Relaxed structures: amorphous SiO2/HfO2 with an oxide layer of 75% Ba and 25% Tl

Each slab has the added oxide between SiO2 below and HfO2 above. Learned potentials melted, quenched and relaxed it. DFT then relaxed only its middle, for up to 12 steps.

A slab (Ba6Hf24O103Si24Tl2), relaxed in r2SCAN:
159
Lattice="10.5 0 0 0 10.5 0 0 0 30" pbc="T T F"
O 7.506 3.908 5.324
O 5.923 6.235 5.514
O 10.264 2.8 5.601
Si 8.931 3.667 6.11
Si 6.281 4.722 6.085
O 3.517 6.931 6.143
O 1.143 0.468 6.231
O 2.437 2.69 6.238
O 4.933 3.802 6.157
O 5.306 8.948 6.155
O 4.754 1.205 6.449
O 9.44 5.187 6.42
Si 5.055 7.336 6.379
Si 0.943 2.064 6.517
O 1.452 8.335 6.638
Si 3.985 2.627 6.786
O 1.377 5.684 6.962
Si 2.263 7.018 7.146
Si 4.836 10.209 7.114
Si 1.723 9.815 7.216
O 8.547 2.899 7.493
O 3.308 9.922 7.541
O 6.855 5.044 7.574
Si 10.419 5.594 7.641
O 9.172 9.613 7.782
O 5.298 7.05 7.966
O 0.447 2.175 8.086
O 3.798 2.827 8.39
O 10.167 6.987 8.418
O 5.816 10.239 8.42
Si 6.586 6.3 8.559
O 7.691 7.498 8.624
O 1.031 9.946 8.638
Si 9.658 3 8.671
O 2.628 7.058 8.726
Si 9.12 8.223 8.707
O 10.247 4.505 8.823
Si 9.957 10.422 9.044
O 9.346 1.456 9.532
Tl 6.665 2.47 9.653
O 3.752 0.77 9.932
Si 3.343 2.332 9.86
O 6.495 5.533 9.949
Si 4.959 10.176 9.883
O 4.303 8.742 10.071
O 9.484 9.155 10.057
Si 3.148 7.553 10.253
O 1.824 2.553 10.36
O 4.318 3.235 10.754
O 6.01 0.177 11.012
O 4.087 6.428 11.063
O 1.968 7.923 11.224
O 8.577 4.702 11.255
Si 7.005 5.071 11.416
Si 1.405 2.834 11.938
O 6.273 3.771 11.987
O 0.613 4.272 12.05
O 0.209 1.751 12.254
Si 4.535 3.316 12.39
O 6.51 6.315 12.363
O 7.83 1.164 12.521
Si 4.857 6.335 12.5
Si 6.256 0.702 12.582
Si 9.58 4.587 12.583
O 2.819 2.897 12.736
Tl 2.131 9.971 12.657
O 5.16 1.858 12.968
O 4.374 4.862 13.111
Si 9.308 1.645 13.216
O 9.067 3.272 13.441
O 9.482 5.943 13.358
O 4.526 7.565 13.48
O 6.024 9.864 13.467
Ba 1.711 6.389 13.645
Ba 8.687 8.581 13.773
O 9.62 0.579 14.318
Si 4.957 8.938 14.425
O 3.601 9.699 14.69
O 0.481 8.199 14.88
Ba 7.427 4.608 15.354
O 5.9 8.421 15.611
O 0.786 5.529 15.76
O 8.431 7.196 15.969
Ba 1.236 0.208 16.124
O 1.65 2.677 16.416
Hf 10.354 7.208 16.515
O 6.844 2.447 16.557
O 9.213 3.664 16.768
Ba 4.28 2.459 17.209
Hf 0.693 4.145 17.231
Hf 6.913 7.658 17.264
O 6.025 5.893 17.404
O 0.075 8.908 17.606
Hf 8.08 2.602 18.033
O 2.898 0.393 18.207
O 2.589 4.468 18.25
O 0.328 6.112 18.182
O 7.683 9.297 18.252
O 9.512 1.06 18.636
O 8.136 6.636 18.691
O 6.5 3.764 18.935
O 6.244 1.052 19.115
O 9.902 3.754 19.18
O 5.695 7.811 19.193
Hf 9.57 9.462 19.247
Hf 6.36 5.769 19.486
Hf 6.311 9.668 19.811
Hf 9.713 5.913 19.898
Ba 2.38 7.652 19.892
Hf 2.761 0.821 20.045
O 4.075 2.45 20.015
Hf 2.761 4.107 20.101
O 10.299 7.853 20.106
O 1.527 2.499 20.227
Hf 10.052 2.037 20.312
O 8.087 2.4 20.495
Hf 6.136 2.501 20.477
O 0.824 10.457 20.479
O 4.566 5.086 20.558
O 4.399 10.127 20.648
O 1.137 5.248 20.673
O 7.916 5.213 20.708
O 8.053 9.934 20.702
O 2.741 1.176 22.293
O 6.242 1.18 22.293
O 9.743 1.175 22.294
O 2.74 6.424 22.277
O 6.238 6.428 22.276
O 9.744 6.424 22.28
O 2.741 3.894 22.477
O 6.243 3.899 22.48
O 9.745 3.894 22.475
O 2.741 9.149 22.484
O 9.741 9.149 22.484
O 6.243 9.153 22.487
Hf 0.994 5.011 22.759
Hf 4.491 5.01 22.758
Hf 7.995 5.011 22.756
Hf 0.992 10.263 22.776
Hf 4.492 10.263 22.775
Hf 7.993 10.264 22.777
Hf 2.742 2.426 23.875
Hf 6.243 2.428 23.875
Hf 9.744 2.428 23.874
Hf 2.74 7.67 23.866
Hf 6.241 7.671 23.866
Hf 9.741 7.672 23.867
O 0.995 6.375 24.235
O 4.49 6.373 24.234
O 7.99 6.376 24.23
O 0.995 1.129 24.251
O 4.493 1.129 24.25
O 7.993 1.131 24.252
O 0.992 3.573 24.293
O 4.491 3.571 24.291
O 7.995 3.573 24.29
O 0.99 8.816 24.297
O 4.49 8.815 24.295
O 7.992 8.816 24.299

A slab (Ba6Hf24O103Si24Tl2), relaxed in r2SCAN:
159
Lattice="10.5 0 0 0 10.5 0 0 0 29" pbc="T T F"
O 0.204 5.249 5.005
O 2.096 7.242 5.138
O 9.776 2.42 5.26
O 7.37 8.236 5.343
O 7.091 1.838 5.406
O 10 7.893 5.361
O 4.869 7.239 5.474
O 8.949 10.359 5.469
Si 0.604 6.722 5.626
Si 10.411 3.842 5.842
Si 8.625 1.405 5.892
Si 8.78 8.806 5.942
O 4.255 3.054 6.01
Si 3.409 7.758 5.983
O 3.461 9.398 6.008
Si 6.324 7.329 6.196
Si 5.748 2.313 6.293
O 1.421 3.504 6.425
O 7.015 5.874 6.385
O 5.224 0.851 6.814
O 9.135 4.276 6.755
Si 2.862 2.906 6.932
Si 3.783 0.12 7.039
O 2.651 1.291 7.001
O 6.499 3.457 7.165
Si 7.624 4.631 7.209
O 0.657 6.54 7.243
O 8.755 1.414 7.535
O 3.221 7.095 7.461
O 8.639 8.682 7.59
O 6.136 8.044 7.66
Si 1.826 6.92 8.284
O 3.176 3.6 8.39
Si 7.291 8.768 8.55
O 3.758 9.966 8.5
O 7.843 4.937 8.773
O 7.026 10.352 8.797
Si 8.447 0.764 8.961
O 1.224 8.268 9.037
O 1.857 5.719 9.361
O 9.69 10.338 9.441
Si 2.842 4.473 9.717
O 8.243 2.144 9.787
Si 3.323 0.092 9.93
O 1.72 0.219 9.915
Si 7.942 3.738 9.941
O 7.357 7.911 9.924
Si 0.566 9.554 9.988
O 4.224 5.179 10.133
O 4.054 1.56 10.166
O 6.425 3.725 10.432
O 2.148 3.833 11.04
O 8.992 4.254 11.051
Si 5.401 4.723 11.128
O 3.829 9.626 11.142
O 0.3 8.953 11.405
Ba 0.058 6.544 11.502
Si 6.968 7.515 11.471
O 6.057 6.115 11.625
Si 4.34 2.005 11.716
O 4.713 3.555 12.102
O 6.103 8.76 12.095
O 0.213 2.612 12.221
O 5.399 0.905 12.295
O 8.262 7.316 12.341
O 2.875 1.73 12.422
Si 1.766 2.97 12.425
Si 4.885 9.79 12.373
Si 9.38 3.575 12.553
O 8.295 2.663 13.227
O 9.826 4.881 13.402
O 1.963 3.539 13.916
O 4.409 9.676 13.879
Tl 3.623 5.1 14.433
Ba 7.208 0.859 14.504
Ba 8.253 7.145 14.853
Ba 3.248 1.083 15.24
O 5.049 3.312 15.37
Tl 0.993 7.769 15.491
Ba 10.35 3.945 15.731
Ba 4.78 7.957 15.828
O 7.226 9.156 16.012
O 6.904 5.353 16.064
O 7.462 2.671 16.209
Si 6.298 3.833 16.232
O 1.996 5.71 16.202
O 2.542 9.31 16.19
O 8.756 0.545 17.842
O 8.725 7.377 17.754
O 3.523 0.726 17.924
O 6.073 3.908 17.901
O 6.239 0.534 17.958
O 1.023 0.635 18.008
O 0.901 3.856 18.042
O 3.397 3.946 18.037
O 8.679 4.086 18.012
O 3.482 7.491 17.984
O 6.183 7.5 18.024
O 0.962 7.63 17.972
Hf 7.504 9.288 18.04
Hf 2.279 5.762 18.21
Hf 2.288 9.34 18.218
Hf 7.587 2.175 18.293
Hf 7.525 5.811 18.309
Hf 2.298 2.285 18.584
Hf 4.93 0.53 19.507
Hf 10.114 0.477 19.475
Hf 4.848 7.542 19.545
Hf 10.107 7.538 19.465
Hf 4.815 4.023 19.562
Hf 10.068 4.051 19.56
O 8.981 9.231 19.553
O 9.02 2.243 19.735
O 3.757 5.762 19.749
O 3.753 9.33 19.655
O 8.958 5.835 19.785
O 6.293 2.288 19.936
O 6.275 5.695 19.931
O 0.995 5.764 19.888
O 0.998 9.308 19.945
O 6.272 9.294 19.911
O 3.748 2.269 19.962
O 0.987 2.265 20.067
O 5.118 0.522 21.642
O 10.369 0.523 21.641
O 5.118 4.022 21.644
O 10.368 4.021 21.639
O 5.118 7.521 21.64
O 10.367 7.528 21.64
O 2.397 0.526 21.836
O 7.647 0.52 21.841
O 2.397 4.025 21.838
O 7.645 4.019 21.838
O 2.396 7.527 21.833
O 7.646 7.523 21.839
Hf 1.282 2.275 22.124
Hf 6.531 2.269 22.127
Hf 1.282 5.777 22.121
Hf 6.532 5.771 22.126
Hf 1.279 9.277 22.122
Hf 6.532 9.272 22.127
Hf 3.866 0.523 23.227
Hf 9.119 0.521 23.229
Hf 3.868 4.024 23.229
Hf 9.119 4.021 23.225
Hf 3.866 7.525 23.224
Hf 9.118 7.524 23.227
O 5.163 2.272 23.601
O 10.414 2.275 23.597
O 2.722 5.777 23.648
O 5.164 5.776 23.6
O 7.974 5.771 23.649
O 10.415 5.776 23.594
O 5.157 9.272 23.595
O 10.41 9.277 23.597
O 2.721 2.276 23.653
O 7.972 2.272 23.654
O 2.715 9.276 23.652
O 7.967 9.272 23.66

A slab (Ba6Hf24O103Si24Tl2), relaxed in r2SCAN:
159
Lattice="10.5 0 0 0 10.5 0 0 0 30" pbc="T T F"
O 7.592 0.254 5.471
O 5.003 0.852 5.461
O 8.409 8.034 5.476
O 2.281 0.068 5.747
O 10.147 10.115 5.697
O 7.334 5.437 5.848
O 4.732 4.597 5.911
O 6.743 2.852 6.016
Si 8.635 9.6 5.998
Si 6.46 1.243 6.131
O 3.147 2.494 6.214
O 2.041 4.934 6.184
Si 3.574 0.929 6.259
O 9.927 5.965 6.281
Si 8.407 6.592 6.306
Si 6.264 4.363 6.466
Si 3.355 4.049 6.599
Si 0.918 10.482 6.645
Si 0.693 5.272 7.052
O 0.814 1.424 7.368
O 8.428 9.501 7.607
O 3.861 0.274 7.735
O 6.341 0.931 7.723
O 0.218 3.897 7.717
O 7.872 6.981 7.798
O 0.94 9.397 7.849
O 5.873 8.886 7.914
O 6.105 4.55 8.098
O 3.555 4.084 8.225
O 1.153 6.205 8.28
Si 7.405 8.448 8.303
Si 5.293 10.36 8.376
Si 0.314 2.493 8.458
O 9.287 2.164 8.851
Si 4.897 4.13 9.138
Si 0.628 9.424 9.478
O 5.381 2.718 9.678
O 1.223 2.681 9.785
Si 1.541 6.591 9.77
O 9.781 10.283 9.804
O 3.076 7.106 9.889
O 7.605 8.286 9.868
O 5.104 0.109 9.952
O 0.542 7.869 10.036
Si 8.964 1.159 10.099
O 7.389 1.03 10.297
O 4.858 5.286 10.277
Ba 7.889 5.747 10.408
O 1.758 10.166 10.387
Si 5.859 1.425 10.531
O 1.346 5.209 10.651
Si 1.648 3.633 11.048
Si 4.151 6.575 11
O 9.39 1.889 11.448
O 3.184 3.231 11.415
O 5.31 7.589 11.486
O 5.435 1.78 12.037
Si 1.904 10.316 12.012
O 3.228 6.345 12.331
Tl 8.805 8.84 12.283
O 3.179 0.721 12.386
O 0.791 3.288 12.383
O 6.888 4.437 12.385
Si 3.899 2.188 12.506
O 1.967 8.796 12.58
O 0.674 0.588 12.735
Si 10.313 1.987 12.774
O 8.618 6.384 12.84
Si 5.628 7.984 13.094
Si 2.762 7.591 13.346
O 6.662 9.136 13.377
Si 7.391 5.503 13.475
O 6.12 6.576 13.777
O 4.173 8.267 13.802
O 3.995 2.77 13.966
O 9.528 2.283 14.092
O 1.949 6.912 14.524
Ba 6.935 2.401 14.567
O 7.745 4.838 14.892
Ba 10.363 4.936 14.897
Ba 4.183 5.204 15.298
Tl 0.88 8.734 15.76
Ba 7.405 8.261 16.032
Ba 3.255 1.46 16.105
O 1.208 3.243 16.422
O 5.295 3.248 16.646
O 5.477 6.835 16.615
O 10.167 6.971 16.566
O 5.928 10.338 16.779
O 1.695 1.236 18.235
Hf 0.503 3.252 18.189
O 9.406 4.775 18.29
O 3.947 5.071 18.335
O 1.356 5.214 18.318
O 9.256 8.919 18.324
O 9.623 1.551 18.403
O 1.284 8.55 18.378
O 3.985 8.603 18.409
Hf 0.076 6.75 18.485
Hf 5.133 6.811 18.485
O 4.428 1.521 18.556
Hf 5.308 3.504 18.566
Hf 5.402 10.12 18.594
Hf 0.316 10.316 18.811
O 6.553 8.225 18.884
O 6.443 5.356 19.096
O 7.11 2.988 19.35
O 7.04 0.054 19.745
Hf 8.209 4.834 19.846
Hf 2.917 1.501 19.949
O 1.71 3.229 19.868
Hf 2.654 5.098 19.936
Hf 8.142 8.745 19.917
Hf 8.355 1.593 19.962
Hf 2.694 8.504 19.988
O 9.077 6.792 20.133
O 1.498 6.819 20.21
O 1.634 10.291 20.309
O 4.177 3.335 20.402
O 4.076 6.804 20.401
O 4.162 10.254 20.444
O 9.416 3.289 20.511
O 9.503 10.315 20.462
O 2.989 1.547 22.073
O 8.238 1.551 22.084
O 2.986 5.051 22.077
O 8.233 5.053 22.089
O 2.985 8.542 22.073
O 8.232 8.546 22.085
O 0.265 1.548 22.278
O 5.518 1.546 22.274
O 0.262 5.048 22.277
O 5.516 5.047 22.27
O 0.261 8.544 22.282
O 5.514 8.544 22.279
Hf 4.402 3.296 22.555
Hf 9.65 3.297 22.57
Hf 4.399 6.795 22.558
Hf 9.646 6.796 22.572
Hf 4.404 10.295 22.556
Hf 9.653 10.296 22.567
Hf 1.742 1.544 23.661
Hf 6.987 1.545 23.667
Hf 1.737 5.045 23.663
Hf 6.982 5.045 23.671
Hf 1.741 8.542 23.662
Hf 6.986 8.544 23.671
O 3.036 3.292 24.03
O 8.282 3.293 24.045
O 3.036 6.798 24.037
O 3.035 10.293 24.026
O 8.283 10.298 24.038
O 0.595 3.298 24.092
O 5.839 3.298 24.087
O 0.593 6.793 24.094
O 5.839 6.792 24.09
O 8.282 6.8 24.05
O 0.595 10.296 24.09
O 5.84 10.297 24.09

A slab (Ba6Hf24O103Si24Tl2), relaxed in r2SCAN:
159
Lattice="10.5 0 0 0 10.5 0 0 0 30" pbc="T T F"
O 1.678 7.81 5.435
O 2.26 10.498 5.668
O 1.025 2.388 5.877
O 1.518 5.007 5.933
O 9.948 6.637 5.9
O 4.038 8.484 6.087
O 7.526 5.428 6.206
Si 1.042 6.544 6.216
Si 2.509 8.99 6.193
Si 2.102 1.363 6.543
O 3.497 2.172 6.533
O 5.747 3.474 6.607
O 9.637 4.157 6.626
O 5.216 6.1 6.567
O 5.687 0.768 6.693
Si 0.705 3.779 6.652
Si 9.001 5.64 6.754
Si 4.978 2.168 7.147
Si 6.244 4.941 7.053
Si 4.938 7.596 7.095
O 6.199 8.6 7.367
O 2.074 9.091 7.745
O 1.365 6.654 7.815
Si 6.011 10.142 7.834
O 1.629 1.094 8.091
O 8.922 6.267 8.246
O 0.963 3.523 8.254
O 7.383 0.137 8.502
O 4.189 7.248 8.463
O 9.574 1.588 8.551
O 6.573 4.87 8.66
Si 1.471 7.997 8.741
O 4.911 2.234 8.79
Si 0.591 2.062 8.895
O 4.709 10.22 8.86
O 10.448 8.305 9.168
Si 8.236 1.189 9.37
O 7.434 2.574 9.396
Si 6.078 3.428 9.471
O 3.314 4.924 9.628
Si 9.487 7.001 9.587
Si 3.66 6.437 9.743
O 2.351 7.484 10.015
O 0.968 1.866 10.434
O 8.143 7.541 10.389
Si 4.028 10.377 10.353
O 10.331 6.154 10.639
O 2.395 10.266 10.604
O 8.571 0.807 10.895
O 6.057 3.886 11.049
O 4.434 1.287 11.095
O 4.521 6.674 11.115
Ba 1.441 4.309 11.226
O 4.812 9.276 11.259
Si 1.249 0.683 11.6
Si 7.907 7.174 11.94
O 0.251 9.878 11.947
Si 4.915 7.891 12.095
O 7.921 5.552 12.22
Si 8.914 1.507 12.329
Si 7.043 4.156 12.324
Ba 1.462 7.583 12.408
Si 3.811 1.897 12.45
O 8.056 2.866 12.528
O 3.599 3.499 12.52
O 6.482 7.697 12.519
O 10.491 1.768 12.59
O 2.378 1.121 12.727
O 9.012 8.041 12.839
Si 9.697 9.499 13.217
O 8.604 0.233 13.368
O 3.965 7.983 13.385
O 4.806 1.742 13.726
O 6.219 4.31 13.714
O 1.286 5.475 13.789
Tl 5.548 10.082 14.257
Hf 4.414 3.68 14.44
O 0.154 9.303 14.476
O 2.345 3.254 14.883
Si 1.383 4.543 15.06
Ba 0.851 1.122 15.437
O 4.505 5.362 15.631
O 3.498 0.127 15.653
O 10.488 4.176 15.875
Ba 7.09 5.814 15.907
Ba 3.016 7.939 15.856
O 4.697 2.974 16.405
O 2.082 5.322 16.362
Tl 7.396 9.849 16.765
O 5.986 7.766 17.067
Hf 3.905 1.212 17.167
Hf 3.825 4.684 17.412
Hf 0.445 5.137 17.667
O 2.644 2.766 17.929
O 2.326 0.209 18.045
O 5.576 0.582 18.04
O 3.604 6.797 18.033
O 0.937 7.033 17.953
O 9.046 5.757 18.102
O 9.368 0.729 18.217
O 5.69 5.242 18.306
Hf 5.422 7.388 18.901
O 2.119 4.885 18.984
O 10.4 3.605 19.23
Ba 9.472 8.522 19.269
O 6.812 8.801 19.49
Hf 2.238 6.869 19.603
O 4.17 8.993 19.608
Hf 9.281 1.83 19.697
Hf 2.264 3.051 19.836
O 4.198 3.534 19.949
O 7.752 3.49 19.859
Hf 2.491 10.167 19.886
Hf 5.812 10.423 19.918
Hf 9.073 5.084 19.984
O 1.347 8.619 20.031
Hf 5.93 4.421 20.118
O 7.534 0.943 20.45
O 0.799 1.344 20.379
O 7.347 6.111 20.41
O 0.315 6.178 20.448
O 3.954 1.02 20.459
O 4.186 6.332 20.47
O 2.284 4.953 22.095
O 5.787 4.953 22.096
O 9.287 4.955 22.098
O 2.286 10.203 22.084
O 5.784 10.205 22.085
O 9.287 10.208 22.083
O 2.285 2.229 22.279
O 5.786 2.23 22.282
O 9.286 2.234 22.28
O 2.286 7.477 22.29
O 5.787 7.477 22.288
O 9.287 7.48 22.278
Hf 0.535 1.115 22.566
Hf 4.035 1.113 22.564
Hf 7.536 1.116 22.565
Hf 0.535 6.362 22.579
Hf 4.036 6.363 22.58
Hf 7.537 6.362 22.58
Hf 2.286 3.695 23.674
Hf 5.786 3.695 23.677
Hf 9.286 3.696 23.678
Hf 2.286 8.951 23.671
Hf 5.787 8.952 23.671
Hf 9.287 8.95 23.665
O 4.035 4.988 24.049
O 0.535 10.241 24.037
O 4.034 10.242 24.038
O 7.532 10.241 24.034
O 0.536 2.546 24.097
O 4.034 2.546 24.095
O 7.536 2.546 24.099
O 0.537 4.989 24.051
O 7.535 4.988 24.053
O 0.531 7.801 24.101
O 4.037 7.802 24.103
O 7.54 7.802 24.1

A slab (Ba6Hf24O103Si24Tl2), relaxed in r2SCAN:
159
Lattice="10.5 0 0 0 10.5 0 0 0 30" pbc="T T F"
O 5.72 2.302 5.439
O 0.426 2.668 5.374
O 3.056 2.138 5.496
O 8.345 2.953 5.527
O 6.562 4.777 6.005
Si 6.883 3.196 6.134
Si 9.728 3.36 6.235
Si 4.426 1.811 6.287
Si 1.737 2.535 6.33
O 4.343 6.039 6.329
O 10.031 4.957 6.36
O 3.531 8.483 6.407
O 1.696 6.511 6.508
O 4.562 0.267 6.664
Si 3.181 6.99 6.909
O 1.871 3.975 7.098
Si 5.746 5.693 7.054
Si 0.891 5.282 7.2
O 1.403 1.349 7.406
O 6.633 6.939 7.542
Si 4.098 9.515 7.53
O 4.299 2.592 7.71
O 6.863 2.815 7.729
O 9.836 2.84 7.789
O 9.449 0.381 8.264
Si 0.095 1.511 8.362
O 5.412 4.876 8.415
O 5.341 8.984 8.419
Si 5.512 3.273 8.529
O 3.284 7.019 8.544
O 7.892 8.933 8.591
O 0.522 5.616 8.738
Si 6.588 8.017 8.746
O 2.936 9.624 8.682
Si 8.553 10.138 9.405
Si 2.768 8.208 9.575
O 0.663 1.687 9.854
O 5.48 2.832 10.042
O 1.291 7.74 10.018
O 7.403 0.561 10.116
Si 0.864 6.167 10.211
O 6.606 7.306 10.177
Ba 3.465 1.24 10.58
O 9.515 9.629 10.597
O 2.085 5.311 10.856
O 3.478 8.637 10.949
O 9.76 3.542 11.203
O 10.072 6.104 11.198
Si 0.262 2.302 11.318
O 6.313 4.931 11.312
Si 6.776 0.533 11.648
O 3.85 3.573 11.619
Si 6.449 6.514 11.599
O 5.516 9.966 11.632
Si 5.516 3.529 11.795
O 1.704 2.711 11.909
O 6.192 1.96 12.119
O 10.106 1.154 12.194
Si 2.377 4.306 12.184
Si 9.938 4.814 12.223
Si 4.56 8.735 12.21
Si 9.504 10.103 12.162
O 5.146 7.223 12.261
O 7.933 10.394 12.591
O 7.603 6.967 12.657
O 0.854 4.71 12.977
O 10.402 9.314 13.148
O 8.719 4.823 13.268
O 5.537 3.923 13.45
O 3.161 5.14 13.393
O 3.897 9.073 13.593
Ba 1.599 7.529 13.792
Si 8.326 6.27 13.958
Si 4.207 4.262 14.344
O 9.7 6.906 14.496
O 3.393 2.959 14.841
Ba 0.061 0.936 15.012
O 7.478 6.324 15.348
Tl 4.293 0.874 15.584
O 4.609 5.208 15.587
Ba 5.053 7.674 15.905
O 2.132 0.019 16.128
O 10.239 3.138 16.197
Tl 6.625 3.861 16.209
O 2.504 7.492 16.213
O 10.126 8.961 16.39
Hf 9.216 7.17 16.548
O 8.533 0.944 16.801
Ba 2.088 4.373 16.82
Hf 1.873 8.998 17.268
O 0.033 6.122 17.46
Hf 9.242 2.665 17.743
O 8.053 8.093 17.923
Hf 9.152 10.019 18.015
O 8.456 4.662 18.262
O 3.577 9.154 18.412
O 10.326 1.091 18.588
O 3.816 3.77 18.641
O 0.437 9.056 18.753
O 0.378 3.437 18.91
O 7.397 2.584 19.23
Hf 10.24 5.309 19.349
O 7.535 10.126 19.313
O 6.487 6.348 19.7
O 1.326 6.397 19.877
Hf 7.335 4.526 20.003
O 2.474 1.099 20.086
O 9.151 6.796 20.097
Hf 7.466 8.097 20.074
Hf 3.857 9.999 20.188
O 5.157 1.084 20.28
Hf 3.875 2.743 20.253
Ba 3.916 6.295 20.288
Hf 0.624 2.028 20.37
Hf 0.385 8.069 20.465
Hf 7.38 1.169 20.591
O 5.563 8.9 20.805
O 9.286 1.333 20.887
O 2.105 3.577 20.94
O 5.551 3.908 20.897
O 9.112 4.211 20.869
O 2.217 8.963 20.923
O 9.13 9.049 20.95
O 0.376 2.461 22.532
O 3.878 2.461 22.529
O 7.385 2.459 22.533
O 0.375 7.713 22.522
O 3.877 7.713 22.523
O 7.381 7.708 22.524
O 0.373 4.987 22.724
O 3.875 4.986 22.726
O 7.378 4.985 22.725
O 0.375 10.239 22.716
O 3.879 10.239 22.718
O 7.378 10.236 22.714
Hf 2.123 3.872 23.015
Hf 5.626 3.874 23.016
Hf 9.126 3.868 23.019
Hf 2.125 9.125 23.003
Hf 5.627 9.122 23.006
Hf 9.127 9.119 23.002
Hf 0.375 1.204 24.112
Hf 3.878 1.208 24.111
Hf 7.379 1.201 24.112
Hf 0.374 6.46 24.108
Hf 3.874 6.461 24.109
Hf 7.377 6.458 24.111
O 2.126 0.058 24.531
O 5.631 0.058 24.534
O 9.125 0.053 24.532
O 2.128 2.499 24.486
O 5.625 2.5 24.486
O 9.127 2.496 24.494
O 2.123 5.311 24.539
O 5.626 5.314 24.538
O 9.124 5.309 24.542
O 2.123 7.752 24.475
O 5.622 7.754 24.481
O 9.126 7.751 24.48

A slab (Ba6Hf24O103Si24Tl2), relaxed in r2SCAN:
159
Lattice="10.5 0 0 0 10.5 0 0 0 30" pbc="T T F"
O 8.34 2.939 5.432
O 9.342 5.638 5.671
O 2.795 9.296 5.862
O 4.373 0.968 6.02
O 0.444 3.66 6.03
O 0.24 7.899 5.996
Si 9.357 4.074 6.118
O 2.63 5.498 6.136
O 7.881 7.636 6.392
O 5.598 9.187 6.442
Si 9.432 7.019 6.539
O 2.979 3.093 6.637
O 5.832 3.13 6.56
Si 4.148 9.952 6.568
O 5.072 6.774 6.73
Si 1.552 8.604 6.735
Si 7.42 2.819 6.84
Si 1.805 4.212 6.762
Si 4.413 2.364 6.868
Si 6.339 7.835 7.007
Si 3.541 6.37 7.185
O 8.438 3.956 7.516
O 2.469 7.542 7.6
O 0.802 9.751 7.599
O 7.462 1.465 7.774
O 9.897 6.681 8.079
O 1.189 4.68 8.219
O 3.784 10.035 8.16
O 4.423 2.023 8.457
O 3.766 5.393 8.46
O 6.7 7.83 8.584
Si 0.62 0.262 8.838
O 9.77 1.144 8.824
O 1.883 1.278 8.838
Si 3.447 0.871 9.022
Si 0.252 5.694 9.08
Si 8.202 1.289 9.228
Si 2.984 5.937 9.838
O 1.415 6.503 9.867
O 7.151 5.488 9.994
Si 7.064 7.107 10.013
O 7.612 2.552 10.058
O 9.796 4.885 10.062
O 7.972 10.481 10.157
O 3.745 7.298 10.286
O 0.789 10.053 10.304
O 3.663 0.532 10.596
O 8.557 7.149 10.784
O 3.058 4.827 10.993
Si 8.565 5.416 11.013
O 6.104 7.667 11.216
Si 1.254 0.554 11.553
Si 7.288 2.835 11.639
O 0.707 1.997 11.65
Si 4.55 7.598 11.653
Si 7.706 0.045 11.803
O 6.078 10.473 11.783
Si 4.504 0.078 11.944
O 7.966 4.244 12.015
Ba 0.212 8.065 12.049
O 5.737 2.89 12.084
O 4.065 9.021 12.265
O 8.028 1.57 12.37
O 9.735 5.78 12.501
Si 3.117 5.165 12.602
O 8.555 9.491 12.6
O 4.251 6.391 12.703
O 1.564 10.161 12.79
O 4.092 1.142 13.075
O 1.766 5.824 13.194
O 3.568 3.801 13.315
Si 4.767 2.642 13.404
Si 0.175 5.496 13.828
Ba 7.638 7.506 14.13
Ba 10.381 1.419 14.308
O 0.252 4.069 14.56
O 5.337 2.731 14.848
O 10.246 6.748 14.813
Ba 3.103 9.282 14.976
O 5.624 8.278 15.248
O 1.925 0.894 15.762
O 10.341 9.673 15.789
Tl 7.488 1.08 16.3
Ba 3.338 3.466 16.437
Tl 9.22 4.312 16.526
O 8.013 7.438 16.69
O 1.689 7.799 16.716
Hf 10.12 7.911 16.718
Hf 6.035 8.181 17.182
Hf 0.859 0.393 17.359
O 10.082 1.934 17.444
O 4.264 9.328 17.512
O 4.595 6.728 17.79
O 6.971 9.849 17.827
O 2.428 1.826 18.12
O 10.266 6.11 18.122
O 10.063 9.338 18.244
O 4.921 2.22 18.268
Hf 2.852 7.941 18.314
O 7.641 2.373 18.376
O 2.531 5.744 18.488
O 2.115 9.814 18.686
Hf 4.041 0.48 18.752
Ba 7.887 5.968 19.245
Hf 9.365 2.263 19.409
O 6.215 7.825 19.378
O 0.394 3.707 19.615
Hf 0.987 5.689 19.647
O 5.758 4.454 19.707
Hf 4.309 5.795 19.658
Hf 6.317 2.538 19.809
O 1.093 7.677 19.835
Hf 7.12 9.515 19.816
O 0.47 0.974 19.851
Hf 1.98 2.449 19.944
O 5.695 0.49 19.974
Hf 0.129 9.357 20.141
O 8.474 0.624 20.345
O 3.579 7.525 20.311
O 8.789 8.204 20.337
O 8.356 3.739 20.364
O 3.03 4.215 20.378
O 3.16 0.905 20.467
O 1.808 2.435 22.001
O 7.059 2.434 21.991
O 1.809 5.934 22.002
O 7.06 5.934 21.991
O 1.808 9.436 22.002
O 7.059 9.435 21.992
O 4.334 2.43 22.197
O 9.586 2.431 22.192
O 4.334 5.929 22.195
O 9.587 5.932 22.19
O 4.334 9.43 22.197
O 9.585 9.43 22.193
Hf 3.221 0.681 22.488
Hf 8.473 0.68 22.476
Hf 3.221 4.18 22.488
Hf 8.473 4.181 22.476
Hf 3.222 7.68 22.487
Hf 8.473 7.68 22.476
Hf 0.556 2.43 23.584
Hf 5.81 2.429 23.578
Hf 0.555 5.93 23.584
Hf 5.81 5.929 23.577
Hf 0.556 9.429 23.584
Hf 5.81 9.429 23.578
O 7.103 0.683 23.948
O 7.103 4.182 23.947
O 7.102 7.681 23.946
O 1.85 0.683 23.961
O 4.663 0.679 24.009
O 9.909 0.68 24.004
O 1.85 4.18 23.96
O 4.663 4.18 24.009
O 9.909 4.181 24.006
O 1.851 7.682 23.958
O 4.662 7.679 24.009
O 9.909 7.679 24.006
